Relaxed structures: P-31m Ta2N(10-10) on 4H SiC(11-20)

2 cells of Ta2N(10-10) on 1 of SiC(11-20), with [1-210] along [1-100]; the film is strained by +2.2% and +0.9% in the plane and −1.4% along its normal. The learned potential PET-MAD placed the film on the substrate, for up to three pairs of terminations. DFT then relaxed up to 6 Å on each side of the interface, with the rest of the substrate held and the rest of the film rigid, and the same atoms of each slab alone.

The interface (48 C, 18 N, 48 Si and 36 Ta atoms), relaxed in r2SCAN+rVV10:
150
Lattice="5.3243 0 0 0 10.0628 0 0 0 44.8" pbc="T T F"
C 2.645 1.851 7.051
C 0.902 4.351 7.133
C 2.679 6.88 7.055
C 4.418 9.383 7.134
Si 2.85 0.123 7.293
Si 1.081 2.62 7.32
Si 2.468 5.153 7.296
Si 4.242 7.652 7.322
Si 3.545 2.509 8.542
Si 1.777 7.544 8.543
C 5.302 1.866 8.589
C 3.55 4.388 8.586
Si 5.302 5.022 8.568
C 0.02 6.898 8.589
C 1.769 9.423 8.586
Si 0.018 10.053 8.57
C 2.665 1.886 10.127
C 0.871 4.41 10.139
C 2.658 6.919 10.126
C 4.45 9.441 10.142
Si 0.885 2.518 10.157
Si 2.649 5.029 10.153
Si 4.438 7.549 10.158
Si 2.672 10.06 10.154
C 5.322 1.882 11.678
Si 3.547 2.513 11.671
C 3.547 4.406 11.675
Si 5.322 5.027 11.677
C 0.002 6.913 11.678
Si 1.776 7.545 11.671
C 1.777 9.437 11.675
Si 0.002 10.059 11.677
C 2.662 1.884 13.212
Si 0.887 2.515 13.212
C 0.887 4.407 13.212
Si 2.662 5.03 13.212
C 2.662 6.916 13.212
Si 4.437 7.546 13.212
C 4.437 9.438 13.212
Si 2.662 10.062 13.212
C 0 1.884 14.749
Si 3.549 2.515 14.749
C 3.549 4.407 14.749
Si 0 5.03 14.749
C 0 6.916 14.749
Si 1.775 7.546 14.749
C 1.775 9.438 14.749
Si 0 10.062 14.749
C 2.662 1.884 16.286
Si 0.887 2.515 16.286
C 0.887 4.407 16.286
Si 2.662 5.03 16.286
C 2.662 6.916 16.286
Si 4.437 7.546 16.286
C 4.437 9.438 16.286
Si 2.662 10.062 16.286
C 0 1.884 17.823
Si 3.549 2.515 17.823
C 3.549 4.407 17.823
Si 0 5.03 17.823
C 0 6.916 17.823
Si 1.775 7.546 17.823
C 1.775 9.438 17.823
Si 0 10.062 17.823
C 0.895 4.407 19.345
Si 2.659 0.002 19.369
C 2.649 1.886 19.373
Si 0.873 2.515 19.371
Si 2.668 5.03 19.356
C 2.674 6.919 19.359
Si 4.448 7.552 19.362
C 4.435 9.441 19.354
Si 5.319 0 20.888
C 5.29 1.882 20.916
Si 3.516 2.514 20.923
C 3.568 4.402 20.881
Si 0.011 5.037 20.865
C 0.028 6.924 20.9
Si 1.798 7.566 20.89
C 1.78 9.458 20.915
C 0.944 4.388 22.356
Si 2.71 5.029 22.426
C 2.742 6.894 22.397
C 4.415 9.446 22.411
C 2.591 1.9 22.506
Si 0.816 2.507 22.474
Si 4.497 7.56 22.463
Si 2.648 10.058 22.51
Si 0.067 4.988 23.85
Si 0.063 0.014 23.866
Si 1.854 7.5 23.862
C 1.74 9.336 23.938
Si 3.43 2.681 24
C 3.579 4.51 23.964
C 0.069 6.913 23.999
C 5.201 1.938 24.053
N 2.554 2.196 25.643
N 2.411 7.14 25.642
Ta 0.726 3.224 25.835
Ta 4.212 6.04 25.815
Ta 0.639 8.383 25.866
Ta 4.285 0.983 25.962
N 5.116 4.645 27.174
Ta 1.575 5.892 27.243
Ta 3.299 8.41 27.249
Ta 1.634 0.857 27.268
Ta 3.329 3.442 27.292
N 5.112 9.663 27.284
Ta 4.25 0.845 28.81
N 2.468 2.139 28.785
Ta 0.663 3.412 28.758
Ta 4.239 5.894 28.755
N 2.439 7.152 28.774
Ta 0.666 8.438 28.788
Ta 1.574 0.875 30.294
N 5.117 2.144 30.293
Ta 3.341 3.41 30.289
Ta 1.562 5.885 30.278
N 5.112 7.157 30.291
Ta 3.333 8.43 30.287
Ta 4.21 0.853 31.805
Ta 0.691 3.418 31.8
N 2.453 4.652 31.801
Ta 4.21 5.884 31.805
Ta 0.691 8.449 31.8
N 2.453 9.683 31.801
Ta 1.571 0.875 33.291
N 5.113 2.134 33.293
Ta 3.329 3.393 33.294
Ta 1.571 5.906 33.291
N 5.113 7.166 33.293
Ta 3.329 8.424 33.294
Ta 4.242 0.87 34.813
N 2.45 2.135 34.81
Ta 0.655 3.4 34.814
Ta 4.242 5.901 34.813
N 2.45 7.167 34.81
Ta 0.655 8.431 34.814
Ta 1.542 0.83 36.307
Ta 3.361 3.437 36.314
Ta 1.542 5.861 36.307
Ta 3.361 8.468 36.314
N 5.116 4.651 36.402
N 5.116 9.682 36.402
Ta 4.17 1.099 37.649
Ta 4.17 6.131 37.649
Ta 0.732 3.169 37.657
Ta 0.732 8.2 37.657
N 2.448 2.13 37.787
N 2.448 7.162 37.787

The strained slab of P-31m Ta2N(10-10) alone (18 N and 36 Ta atoms), relaxed in r2SCAN+rVV10:
54
Lattice="5.3243 0 0 0 10.0628 0 0 0 25.6" pbc="T T F"
Ta 4.162 1.102 6.941
N 2.475 2.175 6.853
Ta 0.788 3.248 6.941
Ta 4.162 6.134 6.941
N 2.474 7.207 6.853
Ta 0.787 8.279 6.941
N 5.137 4.691 8.178
N 5.137 9.723 8.178
Ta 1.576 0.868 8.256
Ta 3.374 3.482 8.255
Ta 1.576 5.899 8.256
Ta 3.374 8.513 8.255
Ta 4.266 0.916 9.759
N 2.475 2.175 9.791
Ta 0.685 3.435 9.758
Ta 4.266 5.947 9.759
N 2.475 7.207 9.791
Ta 0.685 8.466 9.758
Ta 1.591 0.911 11.287
N 5.136 2.175 11.305
Ta 3.359 3.441 11.288
Ta 1.591 5.942 11.287
N 5.137 7.207 11.305
Ta 3.359 8.472 11.288
Ta 4.234 0.894 12.803
Ta 0.714 3.459 12.799
N 2.476 4.693 12.799
Ta 4.234 5.925 12.803
Ta 0.714 8.49 12.799
N 2.476 9.724 12.799
Ta 1.594 0.916 14.289
N 5.136 2.175 14.291
Ta 3.352 3.434 14.292
Ta 1.594 5.947 14.289
N 5.136 7.207 14.291
Ta 3.352 8.465 14.292
Ta 4.266 0.911 15.811
N 2.473 2.176 15.808
Ta 0.679 3.441 15.812
Ta 4.266 5.942 15.811
N 2.473 7.208 15.808
Ta 0.679 8.472 15.812
Ta 1.566 0.871 17.305
Ta 3.385 3.478 17.312
Ta 1.566 5.902 17.305
Ta 3.385 8.509 17.312
N 5.139 4.692 17.4
N 5.139 9.723 17.4
Ta 4.193 1.14 18.647
Ta 4.193 6.172 18.647
Ta 0.756 3.21 18.655
Ta 0.756 8.241 18.655
N 2.472 2.171 18.785
N 2.472 7.203 18.785
